Relaxed structures from a DFT study of the gas-phase ligand exchange RuCl4 + SiH3N(CH3)2 → Ru(N(CH3)2)Cl3 + SiH3Cl

They can include metastable forms and fragments. Learned potentials proposed many of the starting structures.

A free molecule (2 C, 3 Cl, 6 H, 1 N and 1 Ru atoms, singlet), relaxed in ωB97X-D3(BJ):
13
pbc="F F F"
Ru 0.254 -1.398 -0.788
C 1.19 0.992 0.104
H 2.026 0.501 -0.422
H 1.496 1.175 1.147
H 0.981 1.952 -0.397
N 0.012 0.137 0.067
C -1.183 0.649 0.72
H -2 -0.072 0.622
H -1.469 1.605 0.249
H -0.965 0.827 1.786
Cl 0.129 -1.145 -2.979
Cl 1.3 -2.885 0.467
Cl -1.771 -2.338 -0.575

A free molecule (2 C, 3 Cl, 6 H, 1 N and 1 Ru atoms, triplet), relaxed in ωB97X-D3(BJ):
13
pbc="F F F"
Ru 0.456 0.634 1.546
C 0.672 -1.087 -0.684
H 1.133 -0.575 -1.546
H 0.068 -1.933 -1.05
H 1.46 -1.463 -0.023
N -0.192 -0.157 0.032
C -1.305 0.349 -0.763
H -0.934 1.07 -1.512
H -1.771 -0.499 -1.29
H -2.044 0.845 -0.127
Cl 1.206 -1.141 2.709
Cl -1.047 2.307 1.781
Cl 2.298 1.651 0.926

The reactants' complex (2 C, 4 Cl, 9 H, 1 N, 1 Ru and 1 Si atoms, singlet), relaxed in ωB97X-D3(BJ):
18
pbc="F F F"
Ru 0.334 -1.03 -1.642
Cl -0.247 0.842 -2.631
Cl -1.025 -2.587 -0.914
Cl 0.738 -2.1 -3.574
Cl 2.41 -1.165 -0.993
C 0.369 -0.7 1.443
H -0.052 -1.713 1.417
H 1.463 -0.769 1.436
H 0.05 -0.199 2.37
N -0.104 0.064 0.258
C -1.564 0.296 0.41
H -1.763 0.945 1.281
H -1.961 0.778 -0.492
H -2.077 -0.661 0.563
Si 0.708 1.68 0.23
H 1.962 1.647 -0.539
H 0.998 1.984 1.656
H -0.241 2.689 -0.277
